Relaxed point defects in AuO2Mg2Cl (R-3m)

Each is one defect in a periodic cell, named by the atoms that it adds and removes. Nearby atoms may have rearranged, and its site needn't be the most stable one. Unless it was free, the lattice is the bulk crystal's, which may come from another functional.

One O vacancy (Au9Cl9Mg18O17, charge +2), loosely relaxed in r2SCAN:
53
Lattice="-4.969 -8.6065 0 4.969 -8.6065 0 1.6563 -4.7814 9.1559" pbc="T T T"
Au 1.763 -8.583 0.026
Au -1.595 -2.784 0.025
Au -0.013 -17.221 0.165
O -1.657 -14.354 2.012
O 1.671 -14.347 2.023
O -3.31 -11.464 2.018
O 0.014 -11.472 2.009
O -1.651 -8.605 2.03
O 0.004 -5.739 2.009
O 3.323 -11.466 2.061
O 1.667 -8.602 2.063
Mg 1.665 -4.775 2.536
Mg 0.003 -13.387 2.562
Mg 3.321 -13.385 2.562
Mg -1.641 -10.525 2.579
Mg 1.655 -10.52 2.602
Mg 0.005 -7.649 2.565
Mg 1.89 -16.127 2.81
Mg 4.983 -10.768 2.817
Mg 3.103 -7.518 2.819
Cl 0.003 -15.374 4.364
Cl -3.365 -9.538 4.392
Cl 3.372 -9.535 4.418
Cl -1.65 -12.441 4.511
Cl 1.669 -12.448 4.582
Cl -0.003 -9.558 4.584
Cl -1.629 -6.683 4.6
Cl 1.632 -6.69 4.58
Cl -0.001 -3.864 4.564
Mg -0.005 -11.489 6.499
Mg -0.007 -17.227 6.643
Mg -1.69 -14.328 6.551
Mg 1.674 -14.327 6.627
Mg -3.313 -11.52 6.551
Mg 3.307 -11.503 6.56
Mg -1.628 -8.616 6.618
Mg 1.639 -8.601 6.574
Mg 0.019 -5.734 6.597
O 1.661 -16.264 7.074
O -0.021 -13.406 7.079
O 3.343 -13.392 7.133
O -1.673 -10.548 7.077
O 1.66 -10.523 7.073
O 4.972 -10.55 7.064
O 0.011 -7.634 7.135
O 3.306 -7.638 7.07
O 1.654 -4.788 7.07
Au 1.662 -16.252 9.126
Au -1.7 -16.162 9.132
Au -0.097 -13.394 9.139
Au -1.698 -10.609 9.134
Au 4.997 -10.622 9.127
Au 1.654 -10.527 9.118

One Cl vacancy (Au9Cl8Mg18O18, charge -1), relaxed in r2SCAN:
53
Lattice="-4.969 -8.6065 0 4.969 -8.6065 0 1.6563 -4.7814 9.1559" pbc="T T T"
Au 1.652 -14.328 0.018
Au 0.005 -11.458 0.006
Au -1.636 -8.635 0.019
O -1.652 -14.357 2.049
O 0.002 -17.22 2.08
O 1.644 -14.341 2.092
O -3.309 -11.483 2.066
O -0.004 -11.486 2.095
O 3.309 -11.483 2.064
O -1.653 -8.627 2.11
O 1.655 -8.615 2.071
O 0.005 -5.738 2.056
Mg 1.657 -16.264 2.59
Mg -0.029 -13.385 2.642
Mg 3.313 -13.394 2.596
Mg -1.66 -10.556 2.639
Mg 1.652 -10.528 2.595
Mg 4.974 -10.529 2.576
Mg 0.001 -7.654 2.597
Mg 3.316 -7.656 2.582
Mg 1.684 -4.778 2.592
Cl 1.651 -6.682 4.549
Cl -0.008 -15.281 4.564
Cl 1.651 -12.426 4.586
Cl -3.302 -9.584 4.576
Cl 0.006 -9.571 4.597
Cl 3.309 -9.569 4.568
Cl -1.65 -6.686 4.579
Cl 0.006 -3.833 4.559
Mg -1.651 -14.304 6.513
Mg -3.281 -11.477 6.504
Mg -0.024 -11.479 6.54
Mg 3.316 -11.468 6.547
Mg 1.658 -8.601 6.548
Mg 0.005 -5.727 6.543
Mg 0.001 -17.204 6.553
Mg 1.655 -14.333 6.578
Mg -1.656 -8.6 6.575
O 3.312 -7.628 7.036
O 1.655 -16.25 7.066
O -0.001 -13.378 7.079
O 3.32 -13.377 7.081
O -1.656 -10.507 7.095
O 1.653 -10.518 7.086
O 4.984 -10.52 7.052
O 0.005 -7.639 7.075
O 1.659 -4.77 7.052
Au -1.669 -16.226 9.128
Au 1.659 -10.518 9.148
Au 4.98 -10.535 9.127
Au 0.003 -7.639 9.148
Au 1.653 -4.794 9.141
Au 3.319 -13.39 9.155

One Au vacancy (Au8Cl9Mg18O18, charge -1), relaxed in r2SCAN:
53
Lattice="-4.969 -8.6065 0 4.969 -8.6065 0 1.6563 -4.7814 9.1559" pbc="T T T"
Au 1.665 -14.331 0.023
Au -1.632 -8.614 0.024
O -1.659 -14.327 2.045
O -3.294 -11.486 2.045
O 3.298 -11.481 2.021
O 1.643 -8.614 2.023
O 0.004 -5.736 2.05
O -0.001 -17.215 2.109
O 1.662 -14.324 2.075
O 0.01 -11.471 2.051
O -1.635 -8.615 2.078
Mg 4.974 -10.479 2.436
Mg 3.35 -7.671 2.441
Mg 1.614 -16.284 2.469
Mg -0.009 -13.384 2.623
Mg 3.333 -13.38 2.633
Mg -1.654 -10.531 2.627
Mg 1.665 -10.514 2.574
Mg 0.017 -7.638 2.638
Mg 1.655 -4.783 2.665
Cl -1.626 -12.415 4.509
Cl 1.656 -6.727 4.49
Cl -0.027 -3.808 4.487
Cl 1.65 -12.426 4.576
Cl 0.003 -9.572 4.572
Cl 3.28 -9.582 4.639
Cl -1.658 -6.695 4.574
Cl 1.68 -18.19 4.662
Cl -0.004 -15.271 4.658
Mg -0.002 -17.214 6.483
Mg 1.637 -14.36 6.51
Mg 3.307 -11.466 6.521
Mg -1.679 -8.618 6.515
Mg 1.663 -8.614 6.526
Mg -0.011 -11.484 6.576
Mg -1.697 -14.327 6.705
Mg -3.32 -11.519 6.712
Mg 0.039 -5.714 6.679
O 1.654 -4.783 7.038
O 1.649 -16.262 7.099
O 0.011 -13.384 7.125
O 3.288 -13.383 7.07
O -1.644 -10.517 7.127
O 1.644 -10.527 7.097
O 4.948 -10.511 7.103
O -0.009 -7.674 7.073
O 3.312 -7.67 7.103
Au 3.285 -13.382 9.125
Au -0.008 -7.667 9.125
Au -1.636 -16.278 9.151
Au 1.658 -16.258 9.15
Au 1.653 -10.521 9.153
Au 4.949 -10.5 9.152

One interstitial Cl atom (Au9Cl10Mg18O18, charge +1), loosely relaxed in r2SCAN:
55
Lattice="-4.969 -8.6065 0 4.969 -8.6065 0 1.6563 -4.7814 9.1559" pbc="T T T"
Au -3.286 -5.729 0.015
Au -1.622 -2.874 0.008
Au 4.927 -8.603 0.063
O -1.581 -14.394 2.013
O 1.762 -14.399 2.047
O 0.095 -11.512 1.977
O -1.627 -8.59 2.039
O 1.69 -8.613 2.038
O 0.051 -17.256 2.09
O -3.281 -11.498 2.058
O 3.391 -11.497 2.055
O 0.004 -5.763 2.051
Mg -1.594 -10.526 2.188
Mg 1.687 -4.83 2.253
Mg 0.112 -13.444 2.429
Mg 1.739 -10.535 2.544
Mg 0.031 -7.664 2.572
Mg 3.365 -7.698 2.601
Mg 1.688 -16.284 2.678
Mg 3.358 -13.39 2.67
Mg 5.016 -10.546 2.69
Cl 0.071 -15.335 4.509
Cl 1.722 -12.463 4.509
Cl -1.169 -11.596 4.547
Cl 3.311 -9.56 4.549
Cl 1.601 -18.138 4.633
Cl -2.184 -13.351 4.596
Cl 4.908 -12.395 4.642
Cl 0.082 -9.425 4.564
Cl 1.561 -6.864 4.588
Cl -1.647 -6.696 4.599
Mg -0.024 -17.184 6.466
Mg 1.618 -14.319 6.457
Mg 3.279 -11.473 6.477
Mg -1.699 -8.562 6.544
Mg 1.631 -8.595 6.58
Mg -0.078 -5.72 6.614
Mg 1.556 -20.022 6.708
Mg -0.016 -11.425 6.857
Mg -1.71 -14.332 6.986
O 1.614 -16.215 7.057
O -0.021 -13.362 7.087
O 3.24 -13.364 7.096
O -1.717 -10.474 7.129
O 1.664 -10.495 7.099
O 4.875 -10.463 7.098
O 3.291 -7.664 7.105
O -0.027 -7.643 7.113
O 1.567 -4.739 7.172
Au 1.708 -16.25 9.086
Au 3.29 -13.37 9.143
Au 0.036 -13.339 9.148
Au 4.96 -10.527 9.128
Au 1.662 -10.517 9.152
Au 3.296 -7.687 9.153

One interstitial Cl atom (Au9Cl10Mg18O18, charge -1), relaxed in r2SCAN:
55
Lattice="-4.969 -8.6065 0 4.969 -8.6065 0 1.6563 -4.7814 9.1559" pbc="T T T"
Au -1.668 -14.327 0.032
Au 1.716 -13.695 0.032
Au -1.11 -8.91 0.03
Au 1.656 -2.877 0.032
Au 0.005 -5.727 0.053
O -1.655 -14.329 2.079
O -3.307 -11.476 2.081
O -0.019 -11.486 2.07
O 3.312 -11.451 2.062
O -1.579 -8.644 2.143
O 1.678 -8.602 2.055
O 0.001 -5.732 2.099
O -0.086 -17.261 2.16
O 1.665 -14.26 2.176
Mg -3.328 -7.657 2.266
Mg 1.638 -10.519 2.58
Mg 0.031 -7.656 2.65
Mg -0.004 -13.382 2.704
Mg 3.321 -13.353 2.66
Mg -1.656 -10.527 2.705
Mg 4.977 -10.525 2.668
Mg 3.312 -7.632 2.656
Mg 1.666 -4.774 2.671
Cl 1.651 -6.722 4.508
Cl -0.029 -3.817 4.509
Cl 1.637 -18.179 4.579
Cl -0.023 -15.311 4.593
Cl 3.321 -15.3 4.631
Cl -1.651 -12.431 4.567
Cl 1.675 -12.388 4.595
Cl 0.054 -9.561 4.562
Cl 3.299 -9.572 4.693
Mg 1.69 -14.371 6.432
Mg -1.667 -8.562 6.425
Mg -0.048 -5.764 6.44
Mg -0.001 -17.217 6.52
Mg 3.305 -11.465 6.562
Mg 1.657 -8.615 6.558
Mg -1.64 -14.309 6.749
Mg -3.263 -11.486 6.783
Mg -0.021 -11.49 6.766
O 1.559 -4.847 6.946
O 0.116 -13.442 7.044
O -1.634 -10.389 7.003
O 1.648 -16.261 7.076
O 3.31 -13.38 7.063
O 4.969 -10.522 7.132
O 0 -7.656 7.066
O 3.31 -7.656 7.13
O 1.66 -10.514 7.159
Cl -1.74 -12.406 9
Au 1.622 -16.282 9.149
Au 3.323 -13.351 9.136
Au 0.011 -7.66 9.141
Au 6.083 -13.773 9.153

One interstitial Cl atom (Au9Cl10Mg18O18, charge -2, atomic moments summing to 0.8 μB), loosely relaxed in r2SCAN:
55
Lattice="-4.969 -8.6065 0 4.969 -8.6065 0 1.6563 -4.7814 9.1559" pbc="T T T"
Au -3.29 -11.468 0.019
Au 4.545 -9.337 0.016
Au 0.019 -5.752 0.049
Au -2.95 -5.138 0.026
Au -1.675 -2.921 0.003
Au -1.456 -8.699 0.052
O -1.683 -14.323 2.027
O 0.012 -11.453 2.046
O 1.651 -8.617 2.027
O -3.308 -11.465 2.072
O 3.276 -11.471 2.066
O -1.631 -8.615 2.104
O 0.012 -5.747 2.104
O -0.052 -17.215 2.449
Mg 1.603 -16.251 2.433
O 1.661 -14.31 2.404
Mg -0.014 -13.375 2.586
Mg 1.641 -10.5 2.623
Mg 4.965 -10.508 2.636
Mg 3.295 -7.633 2.554
Mg 3.325 -13.387 2.656
Mg -1.653 -10.528 2.674
Mg 0.023 -7.659 2.659
Mg 1.666 -4.767 2.686
Cl -1.588 -12.434 4.375
Cl 4.911 -12.394 4.431
Cl 1.698 -6.772 4.428
Cl 0.065 -9.542 4.474
Cl -3.283 -9.583 4.636
Cl 1.647 -12.372 4.721
Cl 3.267 -9.6 4.722
Cl -1.573 -6.705 4.706
Cl -0.023 -15.263 4.792
Mg 0.028 -17.207 6.491
Mg 1.686 -14.367 6.493
Mg 3.34 -11.469 6.524
Mg -1.642 -8.628 6.489
Mg 1.702 -8.637 6.542
Mg -1.617 -14.347 6.622
Mg 0.066 -11.506 6.639
Mg 0.049 -5.749 6.607
O 1.696 -4.791 6.648
Mg -3.227 -11.479 6.681
O -1.546 -10.511 6.842
O 1.686 -16.271 7.102
O 3.334 -13.381 7.068
O 4.985 -10.51 7.084
O 0.037 -7.705 7.094
O 3.331 -7.675 7.119
O 0.074 -13.415 7.158
O 1.701 -10.521 7.15
Au 3.327 -13.377 9.127
Au 4.841 -10.427 9.135
Au 1.674 -16.268 9.151
Cl -2.503 -12.068 9.151

One interstitial Mg atom (Au9Cl9Mg19O18, charge +2), loosely relaxed in r2SCAN:
55
Lattice="-4.969 -8.6065 0 4.969 -8.6065 0 1.6563 -4.7814 9.1559" pbc="T T T"
Au -4.926 -8.587 0.002
Mg -1.66 -6.685 1.09
O 0.013 -17.206 2.046
O 1.758 -14.393 2.047
O -1.657 -14.332 2.033
O -3.307 -11.475 2.036
O -0.007 -11.475 2.035
O 3.32 -11.483 2.041
O 1.655 -8.596 2.04
O -1.647 -8.483 2.046
O -0.098 -5.797 2.041
Mg 1.666 -10.513 2.515
Mg 4.969 -10.512 2.541
Mg 3.32 -7.651 2.536
Mg 0.009 -13.391 2.607
Mg -1.657 -10.504 2.601
Mg 1.644 -4.786 2.584
Mg 1.546 -16.321 2.891
Mg 3.316 -13.25 2.892
Mg 0.122 -7.715 2.888
Cl -0.008 -15.285 4.54
Cl -3.304 -9.576 4.541
Cl 3.317 -9.557 4.549
Cl -1.651 -12.429 4.588
Cl 1.642 -12.434 4.558
Cl -0.012 -9.574 4.56
Cl -1.659 -6.693 4.572
Cl 1.659 -6.673 4.561
Cl 0.018 -3.828 4.56
Mg 1.671 -14.355 6.534
Mg -1.678 -14.347 6.512
Mg -3.329 -11.497 6.508
Mg 3.327 -11.48 6.482
Mg -1.661 -8.592 6.536
Mg 1.662 -8.598 6.49
Mg -0.022 -17.223 6.573
Mg -0.02 -11.485 6.609
Mg 0.005 -5.742 6.722
O 1.684 -10.511 7.044
O 1.645 -16.263 7.077
O 0.001 -13.44 7.061
O 3.299 -13.375 7.09
O -1.708 -10.498 7.062
O 4.969 -10.534 7.079
O 0.005 -7.68 7.092
O 3.299 -7.642 7.081
O 1.673 -4.775 7.108
Au 3.062 -18.985 9.094
Au 1.644 -16.264 9.134
Au 0.014 -13.656 9.094
Au 3.282 -13.358 9.144
Au 4.964 -10.525 9.132
Au 1.894 -10.402 9.076
Au 0.012 -7.703 9.147
Au 3.292 -7.646 9.136

One interstitial Mg atom (Au9Cl9Mg19O18, charge +1, atomic moments summing to 0.7 μB), loosely relaxed in r2SCAN:
55
Lattice="-4.969 -8.6065 0 4.969 -8.6065 0 1.6563 -4.7814 9.1559" pbc="T T T"
Au -4.894 -8.561 0.01
Au -1.647 -2.979 0.043
Mg -1.955 -6.498 1
O -1.702 -14.356 2.009
O -3.323 -11.465 2.03
O -0.016 -11.44 2.03
O 1.664 -8.587 2.036
O -1.683 -8.461 2.032
O -0.126 -5.774 2.034
O 0.014 -17.177 2.063
O 3.297 -11.496 2.097
O 1.812 -14.42 2.344
Mg 0.052 -13.425 2.391
Mg 4.955 -10.496 2.519
Mg -1.67 -10.494 2.616
Mg 1.648 -10.497 2.559
Mg 3.313 -7.645 2.58
Mg 1.639 -4.774 2.599
Mg 0.067 -7.682 2.763
Mg 1.562 -16.302 2.954
Mg 3.313 -13.277 2.977
Cl -1.639 -12.493 4.485
Cl -3.301 -9.594 4.511
Cl 0.032 -9.561 4.47
Cl 3.325 -9.568 4.55
Cl -0.024 -15.333 4.626
Cl 1.656 -6.703 4.553
Cl 0.036 -3.839 4.571
Cl 1.659 -12.421 4.67
Cl -1.595 -6.735 4.706
Mg -1.641 -14.355 6.498
Mg 1.705 -14.367 6.514
Mg -3.266 -11.506 6.505
Mg 3.352 -11.504 6.48
Mg 1.684 -8.619 6.497
Mg -0.004 -17.218 6.564
Mg 0.064 -11.524 6.577
Mg -1.622 -8.623 6.56
Mg 0.038 -5.78 6.738
O -1.587 -10.558 6.844
O 4.986 -10.542 7.047
O 1.664 -16.264 7.079
O 0.037 -13.461 7.081
O 3.34 -13.395 7.104
O 1.733 -10.519 7.069
O 0.045 -7.714 7.142
O 3.308 -7.652 7.086
O 1.703 -4.791 7.106
Au 2.715 -18.786 8.937
Au 1.618 -16.175 9.132
Au 0.033 -13.557 9.116
Au 3.323 -13.374 9.149
Au 4.879 -10.556 9.107
Au 1.842 -10.456 9.107
Au 3.293 -7.645 9.135

O in place of one Cl atom (Au9Cl8Mg18O19, charge -1), relaxed in r2SCAN:
54
Lattice="-4.969 -8.6065 0 4.969 -8.6065 0 1.6563 -4.7814 9.1559" pbc="T T T"
Au -3.284 -11.442 0.003
Au -0.02 -11.484 0.069
O -0.001 -17.211 2
O 1.667 -8.612 2.05
O -1.647 -14.321 2.07
O 1.591 -14.31 2.069
O -3.291 -11.481 2.076
O -0.007 -11.477 2.125
O 3.312 -11.465 2.053
O -1.658 -8.691 2.072
O 0.047 -5.715 2.057
Mg 1.669 -16.256 2.483
Mg 3.307 -13.401 2.506
Mg 4.99 -10.517 2.525
Mg -0.016 -7.658 2.506
Mg 3.325 -7.632 2.527
Mg 1.651 -10.522 2.6
Mg 1.761 -4.722 2.83
Mg -0.12 -13.317 2.897
Mg -1.658 -10.69 2.944
Cl -0.002 -3.823 4.55
Cl 1.646 -18.145 4.573
Cl -0.003 -15.294 4.573
O -1.65 -12.38 4.573
Cl 1.662 -12.428 4.586
Cl 3.315 -9.558 4.584
Cl 0.009 -9.539 4.59
Cl -1.658 -6.688 4.563
Cl 1.663 -6.682 4.556
Mg -3.172 -11.55 6.219
Mg -1.651 -14.218 6.264
Mg -0.127 -11.543 6.277
Mg 0.008 -5.731 6.539
Mg 1.637 -14.342 6.622
Mg 3.319 -11.463 6.636
Mg -1.666 -8.619 6.627
Mg 1.666 -8.612 6.636
Mg -0.005 -17.225 6.659
O 1.668 -4.779 7.018
O 1.655 -16.254 7.145
O -0.022 -13.383 7.073
O 3.317 -13.397 7.092
O 1.601 -10.555 7.076
O 5.04 -10.564 7.071
O -1.665 -10.536 7.073
O -0.005 -7.639 7.095
O 3.316 -7.586 7.08
Au 0.058 -19.13 9.148
Au 3.264 -19.123 9.146
Au -3.294 -13.374 9.075
Au 3.323 -13.401 9.148
Au 1.651 -10.527 9.143
Au 4.965 -16.241 9.152
Au -0.023 -13.432 9.15

O in place of one Mg atom (Au9Cl9Mg17O19, charge -2), loosely relaxed in r2SCAN:
54
Lattice="-4.969 -8.6065 0 4.969 -8.6065 0 1.6563 -4.7814 9.1559" pbc="T T T"
Au 0.055 -11.432 0.047
Au -1.644 -14.428 0.314
O 0.015 -17.138 2.015
O 3.337 -11.442 2.004
O -1.626 -8.53 2.013
O 1.646 -8.527 1.99
O 0.011 -5.69 2.005
O 1.664 -14.294 2.057
O -3.307 -11.434 2.056
O 0.002 -11.428 2.126
O -1.647 -14.233 2.306
Mg 1.69 -10.447 2.534
Mg 1.671 -16.214 2.63
Mg 3.332 -13.345 2.563
Mg -1.67 -10.449 2.562
Mg 4.982 -10.446 2.59
Mg 0.013 -7.584 2.589
Mg 1.621 -4.705 2.635
Mg 0.05 -13.327 2.734
Mg 3.322 -7.616 2.664
Cl -3.232 -9.495 4.393
Cl 3.256 -9.501 4.351
Cl 1.688 -12.371 4.546
Cl -1.635 -6.651 4.49
Cl 1.63 -6.668 4.547
Cl 0.009 -3.836 4.462
Cl 0.037 -15.23 4.588
Cl 0.005 -9.514 4.585
Cl -1.654 -12.355 4.655
Mg -1.634 -14.337 6.542
Mg -3.342 -11.419 6.483
Mg 3.3 -11.437 6.478
O 4.93 -10.265 6.494
Mg -1.705 -8.58 6.535
Mg 1.673 -8.575 6.522
Mg 1.593 -14.364 6.555
Mg -0.036 -11.42 6.555
Mg -0.011 -5.714 6.663
O 3.249 -13.375 7.015
O 1.648 -10.496 7.041
O 1.683 -4.757 7.048
O -0.008 -13.32 7.072
O -1.695 -10.483 7.092
O -0.015 -7.656 7.051
O 1.858 -16.119 7.217
O 3.102 -7.509 7.166
O 4.951 -11.292 7.626
Au -3.272 -13.358 9.112
Au 3.26 -13.365 9.081
Au 0.011 -13.323 9.122
Au 1.672 -10.489 9.102
Au 0.011 -7.65 9.105
Au 3.26 -7.608 9.144
Au 3.285 -19.079 9.154

O in place of one Mg atom (Au9Cl9Mg17O19, charge -4), loosely relaxed in r2SCAN:
54
Lattice="-4.969 -8.6065 0 4.969 -8.6065 0 1.6563 -4.7814 9.1559" pbc="T T T"
Au -0.01 -11.288 0.018
Au 3.441 -6.213 0.33
O -1.571 -8.501 1.92
O 0.059 -17.159 2.029
O 1.678 -14.26 2.011
O 3.34 -11.458 2.037
O -3.298 -11.445 2.001
O 1.626 -8.546 2.01
O 0.043 -5.67 1.992
O 0.031 -11.372 2.079
O -1.598 -14.184 2.244
Mg 1.727 -16.191 2.546
Mg -1.659 -10.428 2.471
Mg 3.358 -13.35 2.633
Mg 4.995 -10.47 2.641
Mg 1.713 -10.435 2.62
Mg 0.029 -7.563 2.633
Mg 0.066 -13.266 2.678
Mg 3.325 -7.629 2.653
Mg 1.664 -4.698 2.663
Cl -3.147 -9.446 4.198
Cl 3.324 -9.517 4.338
Cl 1.649 -12.376 4.44
Cl -1.642 -6.607 4.385
Cl 1.69 -6.677 4.457
Cl 0.045 -3.821 4.46
Cl 0.045 -15.237 4.551
Cl -1.647 -12.3 4.552
Cl 0.067 -9.486 4.581
Mg 1.595 -14.184 6.344
O 0.321 -18.757 6.515
Mg -1.455 -14.518 6.51
Mg -0.065 -11.282 6.505
Mg 1.791 -17.63 6.634
Mg 1.536 -8.464 6.555
Mg -3.411 -11.663 6.732
Mg 3.648 -11.15 6.852
O -0.022 -13.214 6.96
O 3.065 -13.204 6.991
O 1.676 -10.413 7.034
O 1.943 -4.977 7.04
Mg 4.916 -14.032 7.109
O -1.802 -10.48 7.073
O 3.209 -7.704 7.095
O 0.042 -7.381 7.141
O 1.636 -15.866 7.195
O 5.042 -12.162 7.9
Au 0.034 -13.235 9.017
Au 3.269 -19.028 9.111
Au 4.965 -16.174 9.135
Au -2.986 -13.555 9.139
Au 3.02 -13.331 9.091
Au 1.668 -10.43 9.089
Au 3.318 -7.717 9.089

O in place of one Mg atom (Au9Cl9Mg17O19, charge -3, atomic moments summing to 0.9 μB), loosely relaxed in r2SCAN:
54
Lattice="-4.969 -8.6065 0 4.969 -8.6065 0 1.6563 -4.7814 9.1559" pbc="T T T"
Au -0.028 -11.282 0.035
Au 3.435 -6.101 0.317
O -1.576 -8.506 1.949
O 0.043 -17.139 2.025
O 1.67 -14.265 2.006
O 3.336 -11.459 2.047
O -3.295 -11.433 2.03
O 1.654 -8.537 2.007
O 0.037 -5.679 1.992
O 0.027 -11.387 2.09
O -1.613 -14.204 2.252
Mg -1.65 -10.427 2.522
Mg 1.721 -16.185 2.565
Mg 3.347 -13.361 2.606
Mg 4.987 -10.458 2.606
Mg 1.706 -10.436 2.615
Mg 0.037 -7.57 2.65
Mg 1.651 -4.704 2.642
Mg 0.065 -13.284 2.678
Mg 3.33 -7.613 2.691
Cl -3.182 -9.422 4.243
Cl 3.326 -9.537 4.371
Cl -1.653 -6.597 4.405
Cl 1.649 -12.375 4.478
Cl 1.677 -6.686 4.48
Cl 0.046 -3.838 4.49
Cl 0.023 -15.216 4.567
Cl -1.663 -12.298 4.573
Cl 0.053 -9.492 4.562
O 0.344 -18.793 6.419
Mg 1.631 -14.17 6.38
Mg -3.293 -11.731 6.503
Mg -0.057 -11.303 6.513
Mg -1.445 -14.551 6.597
Mg 1.517 -8.479 6.56
Mg 1.879 -17.631 6.702
Mg 3.542 -11.157 6.694
Mg 4.928 -14.105 7.008
O -0.012 -13.227 7.003
O 3.153 -13.2 7.022
O 1.663 -10.428 7.03
O -1.802 -10.515 7.066
O 3.197 -7.749 7.126
O -0.001 -7.435 7.143
O 1.896 -4.998 7.062
O 1.588 -15.868 7.209
O 5.115 -11.796 7.742
Au 3.264 -19.06 9.11
Au 4.954 -16.193 9.141
Au -3.082 -13.511 9.138
Au 0.038 -13.254 9.057
Au 3.143 -13.313 9.097
Au 1.668 -10.454 9.09
Au 3.309 -7.731 9.121

O in place of one Au atom (Au8Cl9Mg18O19, charge -1), loosely relaxed in r2SCAN:
54
Lattice="-4.969 -8.6065 0 4.969 -8.6065 0 1.6563 -4.7814 9.1559" pbc="T T T"
Au -1.655 -8.583 0.045
Au -3.293 -5.747 0.044
O 4.674 -8.776 0.992
O -1.642 -14.308 2.006
O -3.271 -11.472 2.002
O 0.014 -11.463 2.044
O 3.27 -11.478 1.967
O 1.633 -8.634 1.964
O 0.029 -5.72 2.034
O 1.687 -14.306 2.096
O -1.609 -8.593 2.098
Mg 3.348 -7.673 2.056
Mg -0.004 -1.871 2.054
O 0.111 -17.148 2.48
Mg 0.002 -13.372 2.626
Mg 3.367 -13.345 2.621
Mg -1.643 -10.518 2.63
Mg 1.665 -10.509 2.598
Mg 0.064 -7.624 2.621
Mg 1.793 -16.177 2.74
Mg 1.675 -4.765 2.682
Cl -1.626 -12.411 4.487
Cl 1.662 -6.721 4.468
Cl -0.023 -3.796 4.459
Cl 1.644 -12.41 4.563
Cl 0.009 -9.575 4.556
Cl 3.265 -9.584 4.643
Cl -1.629 -6.671 4.551
Cl 0.039 -15.235 4.684
Cl -3.241 -9.551 4.685
Mg -0.001 -17.211 6.418
Mg 1.605 -14.352 6.53
Mg 3.306 -11.452 6.464
Mg -1.694 -8.638 6.532
Mg 1.67 -8.613 6.478
Mg -0.008 -11.477 6.569
Mg 0.033 -5.714 6.589
Mg -1.708 -14.323 6.729
Mg -3.325 -11.527 6.773
O 3.277 -13.38 7.013
O -0.019 -7.677 7.021
O 1.636 -4.793 7.014
O 1.643 -16.259 7.095
O -0.011 -13.366 7.144
O -1.644 -10.532 7.146
O 1.644 -10.521 7.087
O 4.945 -10.498 7.074
O 3.323 -7.671 7.07
Au -0.016 -19.05 9.111
Au -1.587 -16.294 9.107
Au 1.655 -16.254 9.146
Au 3.229 -13.412 9.057
Au 1.666 -10.516 9.139
Au -0.069 -7.701 9.065

O in place of one Au atom (Au8Cl9Mg18O19, charge -3), loosely relaxed in r2SCAN:
54
Lattice="-4.969 -8.6065 0 4.969 -8.6065 0 1.6563 -4.7814 9.1559" pbc="T T T"
Au 1.782 -14.01 0.002
Au -1.302 -8.684 0.003
Au -0.004 -5.733 0.005
Au 3.241 -5.702 0.068
Au 1.646 -2.937 0.068
Mg -3.537 -7.781 1.592
O 1.63 -14.313 2.048
O -0.051 -11.501 2.043
O 3.266 -11.468 2.004
O -1.646 -8.646 2.049
O 1.634 -8.633 2
O -1.702 -14.338 2.094
O -3.334 -11.512 2.095
O -0.016 -5.741 2.052
O -0.141 -17.289 2.195
Mg 1.604 -10.537 2.495
Mg 3.289 -13.388 2.611
Mg 4.94 -10.516 2.589
Mg -0.02 -7.664 2.614
Mg 3.296 -7.67 2.589
Mg -0.035 -13.42 2.719
Mg -1.705 -10.531 2.726
Mg 1.634 -4.791 2.785
Cl 4.858 -12.399 4.397
Cl 1.625 -6.8 4.399
Cl -1.62 -12.406 4.473
Cl 1.645 -12.403 4.537
Cl 0.021 -9.585 4.528
Cl 1.664 -18.188 4.633
Cl -0.015 -15.279 4.633
Cl 3.323 -15.295 4.607
Cl 3.276 -9.581 4.768
Mg 1.597 -14.393 6.405
Mg -1.73 -8.63 6.412
Mg -0.097 -5.79 6.441
Mg -0.013 -17.215 6.486
Mg 3.34 -11.471 6.56
Mg 1.673 -8.577 6.566
Mg -0.054 -11.508 6.65
O 1.479 -4.876 6.723
O 3.247 -13.397 7.025
O -0.043 -7.698 7.033
O 1.635 -16.267 7.081
O 0.079 -13.408 7.101
O 1.64 -10.525 7.105
O -1.63 -10.44 7.1
O 4.984 -10.536 7.189
O 3.305 -7.621 7.19
Mg 1.746 -20.344 7.457
Mg -1.844 -14.124 7.455
O -2.119 -12.694 8.834
Au 1.622 -16.267 9.139
Au 4.957 -16.206 9.095
Au 3.347 -13.404 9.088

O in place of one Au atom (Au8Cl9Mg18O19, charge -2, atomic moments summing to 0.9 μB), loosely relaxed in r2SCAN:
54
Lattice="-4.969 -8.6065 0 4.969 -8.6065 0 1.6563 -4.7814 9.1559" pbc="T T T"
Au 3.146 -11.73 0.034
Au 0.006 -11.453 0
Au -3.246 -5.69 0.044
Au 0.029 -5.688 0.013
Au -1.686 -8.574 0.056
O 3.866 -9.625 0.267
Mg 3.465 -7.889 1.701
Mg -0.035 -1.759 1.831
O -1.643 -14.405 1.966
O -3.293 -11.496 1.976
O 1.601 -8.623 2.032
O 1.712 -14.291 2.099
O 3.259 -11.563 2.079
O 0.017 -11.481 2.055
O -1.583 -8.595 2.111
O 0.028 -5.73 2.065
O 0.183 -17.129 2.27
Mg -0.015 -13.431 2.589
Mg -1.668 -10.525 2.592
Mg 1.68 -10.508 2.63
Mg 1.746 -16.209 2.688
Mg 0.074 -7.611 2.729
Mg 1.687 -4.806 2.68
Mg 3.391 -13.385 2.769
Cl -1.62 -12.408 4.42
Cl 4.965 -12.379 4.512
Cl -1.663 -6.684 4.546
Cl 1.653 -6.689 4.547
Cl 1.641 -12.391 4.637
Cl 0.014 -9.567 4.6
Cl 0.038 -15.196 4.714
Cl -3.221 -9.56 4.719
Cl 3.281 -9.553 4.657
Mg 0.015 -17.159 6.39
Mg 3.357 -11.422 6.43
Mg 1.686 -8.539 6.447
Mg 1.666 -14.301 6.523
Mg -1.654 -8.562 6.506
Mg -1.657 -14.276 6.582
Mg -3.287 -11.429 6.558
Mg 0.043 -11.424 6.646
O 1.783 -4.645 7.019
O 1.667 -16.214 7.106
O 3.306 -13.32 7.106
O -1.609 -10.465 7.144
O 1.698 -10.453 7.113
O 4.986 -10.444 7.064
O -0.001 -7.662 7.139
O 3.348 -7.613 7.065
O 0.022 -13.329 7.152
Mg 5.172 -14.209 7.464
Au 0.025 -19.074 9.091
Au -1.557 -16.3 9.09
Au 2.981 -13.282 9.14
